Relaxed structures: I41/amd Mo2N(001) on F-43m InP(100)

2 cells of Mo2N(001) on 2 of InP(100), with [1-10] along [001]; the film is strained by −2.2% and −2.2% in the plane and +4.9% along its normal. The learned potential PET-MAD placed the film on the substrate, for up to three pairs of terminations. DFT then relaxed up to 6 Å on each side of the interface, with the rest of the substrate held and the rest of the film rigid, and the same atoms of each slab alone.

The interface (16 In, 24 Mo, 12 N and 16 P atoms), relaxed in r2SCAN+rVV10:
68
Lattice="4.162 4.162 0 -4.162 4.162 0 0 0 50.4" pbc="T T F"
P 0.004 6.188 7.391
In -1.606 6.25 9.213
In 1.603 6.253 9.224
P -2.086 4.17 10.625
P 2.081 4.167 10.622
In -0.003 0.025 12.12
In -0.002 4.137 12.116
P 0 2.081 13.585
P 0 6.243 13.585
In -2.081 2.081 15.056
In 2.081 2.081 15.056
P -2.081 4.162 16.527
P 2.081 4.162 16.527
In 0 0 17.999
In 0 4.162 17.999
P 0 2.081 19.47
P 0 6.243 19.47
In -2.081 2.081 20.942
In 2.081 2.081 20.942
P -2.081 4.162 22.413
P 2.081 4.162 22.413
In 0 0 23.885
In 0 4.162 23.885
P 0 2.081 25.356
P 0 6.243 25.356
In -2.053 2.081 26.832
In 2.053 2.082 26.832
P -2.081 4.162 28.307
P 2.081 4.163 28.307
In 0.001 4.467 29.78
In 0 8.022 29.781
P 0.003 2.083 31.071
N -2.078 4.165 32.439
N 2.084 4.165 32.44
Mo 0.003 0.007 32.64
Mo -1.956 2.084 32.642
Mo 1.962 2.084 32.641
Mo 0.003 4.16 32.64
Mo 0.003 2.084 34.441
Mo 0.003 6.246 34.413
Mo -2.078 4.165 34.549
Mo 2.084 4.165 34.549
N -2.064 6.246 34.728
N 2.07 6.246 34.728
N 0.003 2.084 36.545
N 0.003 6.246 36.546
Mo -4.158 4.159 36.699
Mo 0.004 4.171 36.7
Mo -2.081 2.083 36.859
Mo -2.075 6.246 36.859
Mo -2.077 4.165 38.584
Mo 2.085 4.165 38.584
Mo 0.001 2.086 38.662
Mo 0.001 6.248 38.662
N -4.158 4.165 38.848
N 0.004 4.165 38.848
N -2.079 4.161 40.705
N 2.083 4.161 40.705
Mo -2.077 2.081 40.842
Mo -2.077 6.243 40.842
Mo -4.157 4.159 40.976
Mo 0.005 4.159 40.976
Mo 0.008 2.09 42.71
Mo -2.079 4.163 42.726
Mo 2.083 4.163 42.726
Mo 0.008 6.252 42.71
N -2.073 2.078 43.059
N -2.073 6.24 43.059

The slab of F-43m InP(100) alone (16 In and 16 P atoms), relaxed in r2SCAN+rVV10:
32
Lattice="4.162 4.162 0 -4.162 4.162 0 0 0 38.4" pbc="T T F"
P 0.004 6.188 7.12
In -1.606 6.25 8.942
In 1.603 6.253 8.952
P -2.086 4.17 10.353
P 2.081 4.167 10.35
In -0.003 0.025 11.849
In -0.002 4.137 11.844
P 0 2.081 13.313
P 0 6.243 13.313
In -2.081 2.081 14.784
In 2.081 2.081 14.784
P -2.081 4.162 16.256
P 2.081 4.162 16.256
In 0 0 17.727
In 0 4.162 17.727
P 0 2.081 19.199
P 0 6.243 19.199
In -2.081 2.081 20.671
In 2.081 2.081 20.671
P -2.081 4.162 22.142
P 2.081 4.162 22.142
In 0 0 23.613
In 0 4.162 23.613
P 0 2.081 25.085
P 0 6.243 25.085
In -2.066 6.245 26.548
In 2.063 6.244 26.565
P -2.06 4.176 28.048
P 2.102 4.151 28.049
In 0.03 0.483 29.472
In 0.029 3.682 29.47
P -0.169 2.083 31.28

The strained slab of I41/amd Mo2N(001) alone (24 Mo and 12 N atoms), relaxed in r2SCAN+rVV10:
36
Lattice="4.162 4.162 0 -4.162 4.162 0 0 0 24" pbc="T T F"
N -2.074 4.17 6.623
N 2.088 4.17 6.623
Mo 0.006 0.005 7.01
Mo -2.082 2.089 6.953
Mo 2.081 2.089 6.953
Mo 0.006 4.167 7.01
Mo 0.006 2.087 8.674
Mo 0.005 6.249 8.674
Mo -2.074 4.167 8.829
Mo 2.089 4.167 8.829
N -2.076 2.086 8.997
N 2.087 2.086 8.997
N 0.006 2.087 10.833
N 0.006 6.249 10.833
Mo 0.004 0.006 11.008
Mo 0.004 4.168 11.008
Mo -2.076 2.086 11.153
Mo -2.076 6.248 11.153
Mo -2.074 4.167 12.879
Mo 2.088 4.167 12.879
Mo 0.004 2.088 12.958
Mo 0.004 6.25 12.958
N -4.155 4.167 13.143
N 0.007 4.167 13.143
N -2.077 4.164 15
N 2.085 4.164 15
Mo -2.074 2.084 15.138
Mo -2.074 6.246 15.138
Mo -4.155 4.161 15.271
Mo 0.007 4.161 15.271
Mo 0.011 2.092 17.005
Mo -2.077 4.166 17.022
Mo 2.085 4.166 17.022
Mo 0.011 6.254 17.005
N -2.07 2.08 17.355
N -2.07 6.242 17.355

The interface (16 In, 24 Mo, 12 N and 16 P atoms), relaxed in r2SCAN+rVV10:
68
Lattice="4.162 4.162 0 -4.162 4.162 0 0 0 48" pbc="T T F"
In -0.001 0.005 7.183
P 0.001 2.387 7.391
P 0.001 5.946 7.388
In -2.08 6.242 8.943
In 2.078 6.242 8.944
P -2.088 4.161 10.432
P 2.088 4.16 10.432
In 0 0 11.895
In 0 4.162 11.895
P 0 2.081 13.367
P 0 6.243 13.367
In -2.081 2.081 14.838
In 2.081 2.081 14.838
P -2.081 4.162 16.31
P 2.081 4.162 16.31
In 0 0 17.781
In 0 4.162 17.781
P 0 2.081 19.253
P 0 6.243 19.253
In -2.081 2.081 20.724
In 2.081 2.081 20.724
P -2.081 4.162 22.196
P 2.081 4.162 22.196
In 0 0 23.667
In 0 4.162 23.667
P 0.001 2.113 25.143
P 0.001 6.212 25.143
In -2.079 2.08 26.675
In 2.083 2.084 26.675
P -2.964 4.163 28.079
P 2.979 4.163 28.081
In 0.008 4.164 28.433
N -2.074 2.084 30.372
N -2.074 6.246 30.372
Mo -2.163 4.165 30.492
Mo 2.178 4.165 30.493
Mo 0.007 2.114 30.577
Mo 0.007 6.217 30.576
Mo -4.155 4.165 32.31
Mo 0.007 4.165 32.251
Mo -2.074 2.085 32.46
Mo -2.074 6.247 32.46
N -2.061 4.166 32.657
N 2.076 4.166 32.658
N -4.155 4.167 34.444
N 0.007 4.167 34.425
Mo 0.008 2.086 34.61
Mo 0.008 6.247 34.611
Mo -2.07 4.167 34.757
Mo 2.084 4.167 34.757
Mo -2.072 2.086 36.485
Mo -2.072 6.248 36.485
Mo 0.005 0.006 36.563
Mo 0.006 4.168 36.563
N 0.008 2.086 36.749
N 0.008 6.248 36.749
N -2.075 2.082 38.606
N -2.075 6.244 38.606
Mo -2.073 4.164 38.743
Mo 2.089 4.164 38.743
Mo 0.009 2.08 38.877
Mo 0.009 6.242 38.877
Mo -2.075 2.084 40.627
Mo -4.15 4.173 40.611
Mo 0.012 4.173 40.611
Mo -2.075 6.246 40.627
N -2.068 4.161 40.96
N 2.094 4.161 40.96

The slab of F-43m InP(100) alone (16 In and 16 P atoms), relaxed in r2SCAN+rVV10:
32
Lattice="4.162 4.162 0 -4.162 4.162 0 0 0 34.56" pbc="T T F"
In -0.001 0.005 6.682
P 0.001 2.387 6.889
P 0.001 5.946 6.887
In -2.08 6.242 8.442
In 2.078 6.242 8.443
P -2.088 4.161 9.93
P 2.088 4.16 9.931
In 0 0 11.394
In 0 4.162 11.394
P 0 2.081 12.865
P 0 6.243 12.865
In -2.081 2.081 14.337
In 2.081 2.081 14.337
P -2.081 4.162 15.808
P 2.081 4.162 15.808
In 0 0 17.28
In 0 4.162 17.28
P 0 2.081 18.751
P 0 6.243 18.751
In -2.081 2.081 20.223
In 2.081 2.081 20.223
P -2.081 4.162 21.694
P 2.081 4.162 21.694
In 0 0 23.166
In 0 4.162 23.166
P 0 2.085 24.635
P 0 6.239 24.635
In -2.081 2.081 26.122
In 2.081 2.081 26.122
P -2.375 4.162 27.684
P 2.376 4.162 27.684
In 0 4.163 27.939
